Relaxed surfaces of Te5Zn2Be2Ba2As2Mn2 (I-4m2)

Miller indices refer to the conventional cell with roughly a = 4.1 Å, c = 45.1 Å. A slab's termination, or an adsorbate's site, needn't be the most stable one. Unless it was free, the lattice is the bulk crystal's, which may come from another functional.

A (105) slab (6 As, 6 Ba, 6 Be, 6 Mn, 15 Te and 6 Zn atoms), relaxed in r2SCAN+rVV10 with the first 18 atoms held:
45
Lattice="4.1596 0 0 -2.0798 24.8199 0 0 0 27.4616" pbc="T T F"
Zn 0 12.934 11.677
Te 0 18.1 11.77
As 2.08 3.724 12.008
Be 2.08 9.414 12.343
Te 2.08 14.363 12.336
As 0 0.183 12.664
Te 0 10.627 12.903
Mn 2.08 1.517 13.28
Te 2.08 7.267 13.643
Ba 0 22.425 13.766
Be 0 18.441 14.218
Ba 0 4.558 14.683
Te 2.08 19.716 14.806
Zn 2.08 14.92 14.884
Mn 0 0.646 15.169
Zn 0 11.192 15.454
Te 0 16.357 15.547
As 2.08 1.981 15.785
Te 2.08 16.303 8.39
Zn 0 14.848 8.594
As 0 1.853 8.908
Te 0 12.286 8.991
Be 2.08 11.06 9.269
Mn 2.08 3.001 9.589
Te 2.08 8.857 9.881
Ba 0 24.43 10.023
Te 2.08 21.396 10.423
Be 0 20.205 10.729
Zn 2.08 16.641 11.01
Ba 0 6.423 11.139
Mn 0 2.411 11.374
Te 2.08 12.631 16.102
Be 2.08 7.779 16.303
As 2.08 23.205 16.436
Te 0 8.968 16.831
Mn 0 24.579 17.02
Te 2.08 5.505 17.288
Ba 0 20.554 17.551
Be 0 16.912 18.103
Zn 2.08 13.927 18.324
Ba 0 2.956 18.362
Te 2.08 18.171 18.731
Mn 2.08 24.186 18.81
As 2.08 0.503 19.421
Te 0 14.869 19.433

A (100) slab (10 As, 10 Ba, 10 Be, 10 Mn, 25 Te and 10 Zn atoms, net moment 0.7 μB), relaxed in r2SCAN+rVV10 with the first 15 atoms held:
75
Lattice="4.1596 0 0 0 45.0728 0 0 0 24.1193" pbc="T T F"
Zn 0 1.573 12.06
Te 2.08 3.156 12.06
Ba 2.08 7.92 12.06
Mn 0 11.268 12.06
As 2.08 12.738 12.06
Te 2.08 16.641 12.06
Zn 0 20.963 12.06
Te 2.08 22.536 12.06
Be 0 27.027 12.06
Te 2.08 28.432 12.06
As 2.08 32.335 12.06
Mn 0 33.805 12.06
Ba 2.08 37.153 12.06
Be 0 40.582 12.06
Te 2.08 41.917 12.06
Te 2.08 22.686 7.615
Te 2.08 3.24 7.749
Te 2.08 28.272 7.652
Te 2.08 41.994 7.654
As 2.08 12.442 7.815
Te 2.08 16.709 7.927
As 2.08 32.586 7.893
Ba 2.08 8.275 8.057
Mn 0 33.786 8.144
Ba 2.08 36.887 8.058
Mn 0 11.321 8.155
Be 0 27.226 8.315
Zn 0 1.925 8.369
Zn 0 21.398 8.365
Be 0 41.035 8.47
Ba 0 30.407 9.712
Te 0 5.885 9.823
Ba 0 14.716 9.816
Be 2.08 4.466 9.882
Be 2.08 17.993 9.941
Zn 2.08 24.01 9.87
Zn 2.08 43.42 9.879
Mn 2.08 11.225 10.029
Te 0 19.391 9.965
Te 0 25.611 10.048
Mn 2.08 33.875 10.043
Te 0 39.201 9.95
Te 0 45.009 9.971
As 0 9.678 10.076
As 0 35.41 10.092
As 0 9.678 14.043
As 0 35.41 14.027
Mn 2.08 11.225 14.091
Te 0 25.611 14.071
Mn 2.08 33.875 14.076
Te 0 45.009 14.149
Be 2.08 4.466 14.237
Be 2.08 17.993 14.178
Te 0 19.391 14.154
Zn 2.08 24.01 14.249
Te 0 39.201 14.169
Zn 2.08 43.42 14.241
Te 0 5.885 14.296
Ba 0 14.716 14.303
Ba 0 30.407 14.408
Be 0 41.035 15.649
Zn 0 1.925 15.75
Zn 0 21.398 15.754
Be 0 27.226 15.804
Mn 0 11.321 15.964
Mn 0 33.786 15.975
Ba 2.08 8.275 16.063
Ba 2.08 36.887 16.061
Te 2.08 16.709 16.192
As 2.08 32.586 16.227
As 2.08 12.442 16.305
Te 2.08 3.24 16.37
Te 2.08 22.686 16.504
Te 2.08 28.272 16.467
Te 2.08 41.994 16.466

A (001) slab (4 As, 4 Ba, 4 Be, 4 Mn, 10 Te and 4 Zn atoms), relaxed in r2SCAN+rVV10 with the first 18 atoms held:
30
Lattice="5.8826 0 0 0 5.8826 0 0 0 38.3364" pbc="T T F"
As 0 0 12.719
As 2.941 2.941 12.719
Ba 2.941 0 14.597
Ba 0 2.941 14.597
Te 0 0 16.622
Te 2.941 2.941 16.622
Be 4.412 1.471 18.026
Be 1.471 4.412 18.026
Te 2.941 0 19.361
Te 0 2.941 19.361
Zn 1.471 1.471 20.943
Zn 4.412 4.412 20.943
Te 0 0 22.517
Te 2.941 2.941 22.517
Zn 4.412 1.471 24.09
Zn 1.471 4.412 24.09
Te 2.941 0 25.672
Te 0 2.941 25.672
Ba 0 0 8.426
As 2.941 0 9.765
As 0 2.941 9.765
Mn 1.486 1.486 11.246
Mn 4.396 1.486 11.246
Mn 1.486 4.396 11.246
Mn 4.396 4.396 11.246
Be 1.515 1.426 27.015
Be 4.368 4.457 27.015
Te 0 0 28.398
Te 2.941 2.941 28.398
Ba 0 2.941 29.762

A (101) slab (12 As, 12 Ba, 12 Be, 12 Mn, 30 Te and 12 Zn atoms, net moment 0.3 μB), relaxed in r2SCAN+rVV10 with the first 34 atoms held:
90
Lattice="8.3193 0 0 -2.0798 22.6321 0 0 0 28.2261" pbc="T T F"
Mn 2.08 10.838 11.734
Mn 6.239 10.838 11.734
Ba 0 14.173 12.042
Ba 4.16 14.173 12.042
Be 2.08 17.587 12.357
Be 6.239 17.587 12.357
Te 0 18.917 12.48
Te 4.16 18.917 12.48
Zn 0 0.993 12.914
Zn 4.16 0.993 12.914
Te 2.08 2.569 13.06
Te 6.239 2.569 13.06
Ba 2.08 7.313 13.498
Ba 6.239 7.313 13.498
Mn 0 10.647 13.805
Mn 4.16 10.647 13.805
As 2.08 12.111 13.94
As 6.239 12.111 13.94
Te 2.08 15.997 14.299
Te 6.239 15.997 14.299
Zn 0 20.301 14.696
Zn 4.16 20.301 14.696
Te 2.08 21.868 14.841
Te 6.239 21.868 14.841
Be 2.08 3.707 15.253
Be 6.239 3.707 15.253
Te 0 5.106 15.383
Te 4.16 5.106 15.383
As 0 8.992 15.741
As 4.16 8.992 15.741
Mn 2.08 10.456 15.876
Mn 6.239 10.456 15.876
Ba 0 13.79 16.184
Ba 4.16 13.79 16.184
Te 0 19.25 8.117
Te 4.16 19.322 8.153
Ba 0 14.517 8.276
Te 2.08 3.083 8.799
Te 6.239 3.079 8.801
Be 2.099 18.261 8.863
Be 6.22 18.261 8.863
Zn 0.001 1.69 9.294
Zn 4.158 1.689 9.292
Ba 2.013 7.843 9.527
Ba 6.306 7.844 9.527
As 2.003 12.384 9.694
As 6.316 12.384 9.694
Mn 0 10.954 9.767
Mn 4.16 11.26 9.848
Te 2.135 16.323 10.205
Te 6.185 16.323 10.205
Zn 0 20.57 10.447
Zn 4.16 20.601 10.466
Te 2.071 22.181 10.664
Te 6.248 22.181 10.664
Be 2.091 4.041 11.059
Be 6.228 4.041 11.059
Te 0 5.493 11.112
Te 4.16 5.518 11.081
As 4.16 9.364 11.517
As 0 9.316 11.646
Be 2.096 17.182 16.527
Be 6.222 17.182 16.527
Te -0.001 18.546 16.631
Te 4.159 18.562 16.636
Te 2.079 2.094 17.093
Te 6.238 2.094 17.094
Zn -0.001 0.501 17.166
Zn 4.158 0.501 17.166
Mn 0 10.345 17.901
Mn 4.16 10.292 17.908
Ba 2.082 6.902 17.975
Ba 6.236 6.902 17.975
As 2.101 11.772 18.034
As 6.218 11.772 18.034
Te 2.053 15.624 18.324
Te 6.266 15.624 18.324
Zn -0.002 20.401 18.406
Zn 4.156 20.415 18.414
Be 2.078 3.536 18.986
Be 6.239 3.537 18.987
Te 2.073 21.612 19.289
Te 6.241 21.611 19.289
Te -0.001 4.472 19.757
Te 4.159 4.479 19.753
As 0 8.735 19.846
Mn 2.066 9.992 19.754
Mn 6.253 9.992 19.755
As 4.16 8.781 19.932
Ba 4.159 13.608 19.914

A (103) slab (6 As, 6 Ba, 6 Be, 6 Mn, 15 Te and 6 Zn atoms), relaxed in r2SCAN+rVV10 with the first 15 atoms held:
45
Lattice="4.1596 0 0 -2.0798 23.3842 0 0 0 26.9752" pbc="T T F"
Te 2.08 13.263 11.92
Zn 2.08 21.016 11.909
As 0 6.113 12.099
Te 0 22.541 12.331
Mn 2.08 7.53 12.491
Zn 0 17.428 13.074
Ba 0 10.757 13.385
Te 2.08 18.945 13.493
Ba 2.08 3.748 13.602
Be 2.08 14.062 14.3
Mn 0 6.975 14.496
Te 0 15.349 14.656
Be 0 23.272 14.692
As 2.08 8.392 14.888
Te 0 1.242 15.066
Te 2.08 14.113 7.945
As 0 7.076 8.16
Te 2.08 0.535 8.262
Zn 2.08 22.508 8.483
Mn 2.08 8.311 8.623
Te 2.08 20.091 9.342
Ba 0 11.982 9.434
Ba 2.08 4.978 9.565
Zn 0 18.609 9.589
Be 2.08 14.997 10.115
Mn 0 8.086 10.473
Te 0 16.348 10.632
Be 2.08 1.027 10.689
As 2.08 9.496 10.858
Te 0 2.392 11.004
Te 2.08 12.128 15.872
Zn 2.08 19.707 16.066
As 0 4.982 16.199
Te 0 21.379 16.27
Mn 2.08 6.441 16.526
Zn 0 16.39 17.139
Ba 0 9.67 17.374
Ba 2.08 2.627 17.558
Be 2.08 13.545 17.802
Te 2.08 17.819 17.793
Be 0 22.642 18.286
Mn 0 6.291 18.381
As 2.08 7.529 18.801
Te 0 14.186 18.813
Te 0 0.181 19.17

A (118) slab (8 As, 8 Ba, 8 Be, 8 Mn, 20 Te and 8 Zn atoms), relaxed in r2SCAN+rVV10 with the first 24 atoms held:
60
Lattice="5.8826 0 0 2.9413 25.4226 0 0 0 27.2557" pbc="T T F"
Te 2.941 17.255 11.654
Te 5.883 23.843 11.775
Zn 4.412 15.18 12.23
As 2.941 5.847 12.335
Be 7.353 21.917 12.429
Ba 5.883 0.215 12.712
Te 2.941 13.097 12.801
Mn 1.471 3.864 12.958
Mn 4.412 3.864 12.958
Te 5.883 20.053 13.115
Ba 5.883 7.513 13.204
Be 4.412 11.233 13.487
As 2.941 1.88 13.582
Zn 7.353 17.97 13.686
Te 2.941 9.307 14.141
Te 5.883 15.894 14.262
Te 2.941 22.481 14.383
Zn 7.353 13.819 14.837
As 5.883 4.486 14.942
Be 4.412 20.556 15.036
Ba 5.883 24.276 15.319
Te 5.883 11.736 15.409
Mn 1.471 2.502 15.565
Mn 4.412 2.502 15.565
Te 5.595 22.926 7.727
Te 5.798 18.639 8.685
Zn 6.813 21.072 8.821
Te 3.107 25.338 9.328
Be 4.375 23.345 9.682
Ba 3.109 1.337 9.795
As 5.853 7.212 9.787
Zn 6.86 16.771 10.047
Te 5.808 14.435 10.101
Ba 2.864 8.715 10.422
Mn 1.348 5.325 10.483
Mn 4.508 5.318 10.48
Te 2.892 21.46 10.514
Zn 4.241 19.286 10.612
As 5.882 3.283 10.977
Be 6.861 12.796 11.432
Te 5.728 10.722 11.46
Be 7.221 20.674 15.185
Ba 2.997 6.064 15.776
Zn 3.919 16.306 15.841
Te 2.934 18.759 15.794
Be 1.516 9.883 16.13
As 5.879 0.507 16.223
Te 5.931 8.002 16.755
Zn 3.962 12.316 17.002
Te 5.763 21.168 16.994
Te 2.662 14.544 17.12
As 2.957 3.112 17.565
Mn 1.574 1.082 18.066
Mn 4.309 1.079 18.078
Be 4.068 8.487 18.19
Te 2.721 10.452 18.194
Ba 2.905 23.171 18.167
Ba 6.091 4.969 18.498
As 5.871 24.637 18.81
Te 3.226 6.614 19.29

A (110) slab (8 As, 8 Ba, 8 Be, 8 Mn, 20 Te and 8 Zn atoms), relaxed in r2SCAN+rVV10 with the first 24 atoms held:
60
Lattice="5.8826 0 0 -2.9413 22.5364 0 0 0 27.5652" pbc="T T F"
Te 2.941 0 12.312
Te 0 3.156 12.312
Te 2.941 5.895 12.312
Ba 0 7.92 12.312
As 2.941 9.798 12.312
As 0 12.738 12.312
Ba 2.941 14.617 12.312
Te 0 16.641 12.312
Te 2.941 19.381 12.312
Zn 1.471 1.573 13.783
Be 4.412 4.491 13.783
Mn -1.471 11.268 13.783
Mn 1.471 11.268 13.783
Be -1.471 18.046 13.783
Zn 1.471 20.963 13.783
Te 0 0 15.253
Te 2.941 3.156 15.253
Te 0 5.895 15.253
Ba 2.941 7.92 15.253
As 0 9.798 15.253
As 2.941 12.738 15.253
Ba 0 14.617 15.253
Te 2.941 16.641 15.253
Te 0 19.381 15.253
Mn 1.611 11.176 8.195
Zn 1.374 1.564 9.074
Te 2.681 22.288 9.168
Te 3.065 3.305 9.305
As 0.028 9.808 9.344
Te 0.018 19.33 9.334
Te 0.226 5.989 9.392
Ba 3.126 7.739 9.354
As 2.915 12.8 9.387
Ba -0.057 14.435 9.38
Te 2.815 16.608 9.4
Be -1.369 17.836 10.527
Zn -1.471 21.008 10.732
Zn 4.42 1.556 10.767
Be 1.475 4.523 10.817
Mn 4.4 11.261 10.777
Be 1.483 18.124 10.812
Mn 1.468 11.26 10.881
Mn -1.466 11.274 16.686
Be 1.47 18.013 16.747
Zn 4.408 1.532 16.83
Be 1.485 4.411 16.754
Mn 1.484 11.279 16.79
Zn -1.465 20.979 16.799
Be 4.525 4.696 17.041
Te 0.026 3.2 18.233
Te 2.826 5.918 18.165
Ba -0.009 8.094 18.181
As 2.951 9.729 18.172
As -0.007 12.717 18.237
Ba 3.107 14.825 18.212
Te 0.205 16.555 18.168
Te 3.063 19.228 18.261
Te 2.682 0.247 18.396
Zn 1.372 20.969 18.49
Mn 4.272 11.341 19.368

A (116) slab (8 As, 8 Ba, 8 Be, 8 Mn, 20 Te and 8 Zn atoms), relaxed in r2SCAN+rVV10 with the first 26 atoms held:
60
Lattice="5.8826 0 0 0 24.2023 0 0 0 28.0759" pbc="T T F"
Te 2.941 19.119 11.959
As 2.941 11.861 12.276
Zn 1.471 24.059 12.314
Te 2.941 4.417 12.52
Be 4.412 17.34 12.842
Ba 0 13.611 12.961
Mn 1.471 9.956 13.11
Mn 4.412 9.956 13.11
Te 0 22.058 13.11
Ba 0 6.302 13.258
Be 4.412 2.573 13.378
Te 2.941 15.496 13.699
As 2.941 8.051 13.943
Zn 1.471 20.056 13.906
Te 2.941 0.794 14.26
Te 0 18.047 14.698
As 0 10.789 15.015
Zn 4.412 22.986 15.053
Te 0 3.345 15.259
Be 1.471 16.267 15.581
Ba 2.941 12.538 15.7
Mn 1.471 8.884 15.849
Mn 4.412 8.884 15.849
Te 2.941 20.985 15.849
Ba 2.941 5.23 15.997
Be 1.471 1.501 16.117
Te 2.819 3.056 8.766
As 5.87 12.906 9.537
Te 0.059 5.572 9.797
Zn 3.831 1.048 10.002
Ba 2.9 14.473 10.075
Te 2.589 23.047 10.069
Be 4.195 4.093 10.407
Mn 1.375 11.148 10.464
Mn 4.498 11.145 10.466
Be 1.345 3.641 10.596
Ba 2.956 7.595 10.614
Te 5.773 16.556 10.953
As 0.001 9.165 11.161
Te 5.798 1.835 11.498
Zn 3.948 21.517 11.564
Be 1.336 17.233 12.726
Te 0.017 14.466 16.301
As 5.869 6.976 16.636
Te 5.817 23.983 17.012
Zn 4.243 19.121 17.123
Te 2.914 16.948 17.413
Zn 0.983 21.712 17.404
As 2.935 9.7 17.721
Te 2.667 2.443 17.955
Mn 1.547 7.717 18.447
Be 4.376 15.166 18.407
Mn 4.294 7.713 18.454
Ba 0.164 11.767 18.706
Ba 5.722 4.171 18.894
Te 5.83 19.942 18.946
Te 3.103 13.237 18.985
Zn 0.939 17.518 19.047
As 2.905 5.981 19.4
Te 5.658 15.711 20.285

A (114) slab (16 As, 16 Ba, 16 Be, 16 Mn, 40 Te and 16 Zn atoms, net moment 3.6 μB), relaxed in r2SCAN+rVV10 with the first 40 atoms held:
120
Lattice="5.8826 0 0 0 46.583 0 0 0 27.1838" pbc="T T F"
As 2.941 8.738 11.798
As 0 32.029 11.798
Be 4.412 3.231 11.88
Be 1.471 26.522 11.88
Te 2.941 21.806 12.169
Te 0 45.097 12.169
As 0 11.582 12.54
Be 1.471 17.089 12.458
As 2.941 34.874 12.54
Be 4.412 40.381 12.458
Te 2.941 1.567 12.966
Ba 2.941 13.4 13.015
Te 0 24.859 12.966
Ba 0 36.692 13.015
Zn 4.412 19.912 13.195
Zn 1.471 43.203 13.195
Te 0 15.359 13.526
Te 2.941 38.65 13.526
Mn 1.471 9.789 13.592
Mn 4.412 9.789 13.592
Mn 1.471 33.08 13.592
Mn 4.412 33.08 13.592
Te 0 4.218 13.658
Te 2.941 27.51 13.658
Zn 1.471 22.957 13.989
Zn 4.412 46.248 13.989
Ba 2.941 6.177 14.169
Te 2.941 18.01 14.218
Ba 0 29.469 14.169
Te 0 41.301 14.218
As 0 7.995 14.644
As 2.941 31.286 14.644
Be 1.471 2.488 14.726
Be 4.412 25.779 14.726
Te 0 21.063 15.015
Te 2.941 44.354 15.015
Be 4.412 16.346 15.304
Be 1.471 39.638 15.304
As 2.941 10.839 15.386
As 0 34.131 15.386
Te 0.324 5.732 7.879
Mn 1.747 11.043 7.936
Te 3.304 29.282 7.978
Mn 4.567 11.398 8.085
Ba 3.191 7.537 8.34
Ba 0.143 31.436 8.393
Te 3.176 19.601 8.45
Te 0.227 42.821 8.487
As 0.067 9.494 8.947
Te 5.65 22.342 8.986
As 3.084 33.027 9.03
Te 2.687 45.571 8.983
Zn 4.364 0.759 9.175
Zn 1.434 24.125 9.196
Be 1.237 4.238 9.341
Be 4.209 27.694 9.351
As 2.965 12.376 9.729
As 5.8 35.53 9.771
Ba 2.869 37.158 9.945
Be 3.96 18.213 10.089
Zn 1.553 20.64 10.136
Be 0.998 41.385 10.109
Te 0.141 2.284 10.226
Ba 5.81 14.308 10.157
Te 3.113 25.663 10.193
Zn 4.486 43.881 10.159
Te 2.832 16.13 10.637
Te 5.728 39.321 10.64
Te 3.061 4.918 10.707
Mn 4.416 10.513 10.766
Mn 1.479 10.569 10.779
Te 0.148 28.267 10.758
Mn 1.466 33.842 10.779
Mn 4.436 33.872 10.776
Zn 1.685 0.192 11.112
Zn 4.589 23.529 11.097
Ba 0.087 6.996 11.344
Ba 2.995 30.388 11.29
Te 0.05 18.78 11.368
Te 2.966 42.04 11.378
Te 0.025 0.829 15.806
Te 2.991 24.089 15.815
Ba 3.028 35.873 15.84
Ba 0.054 12.48 15.894
Zn 1.647 19.34 16.087
Zn 4.626 42.676 16.071
Mn 1.495 8.997 16.407
Mn 4.408 9.027 16.405
Te 3.089 14.601 16.425
Mn 4.42 32.3 16.405
Mn 1.474 32.356 16.418
Te 2.786 3.547 16.544
Te 5.774 26.738 16.546
Te 0.12 37.951 16.477
Te 0.171 17.205 16.99
Zn 4.494 22.229 17.048
Ba 2.869 28.56 17.027
Te 3.082 40.585 16.958
Zn 1.544 45.571 17.025
Be 3.939 1.484 17.075
Be 1.019 24.656 17.094
Ba 5.81 5.71 17.239
As 2.859 7.339 17.413
As 0.024 30.492 17.455
Be 1.267 15.175 17.832
Be 4.178 38.631 17.843
Zn 4.375 18.744 17.988
Zn 1.423 42.109 18.009
As 0.142 9.841 18.154
Te 2.708 20.526 18.198
As 3.008 33.375 18.237
Te 5.628 43.88 18.201
Te 3.168 0.048 18.697
Te 0.234 23.268 18.734
Ba 3.084 11.432 18.791
Ba 0.249 35.332 18.844
Mn 1.626 31.471 19.099
Te 0.363 13.587 19.206
Mn 4.689 31.826 19.248
Te 3.266 37.137 19.305
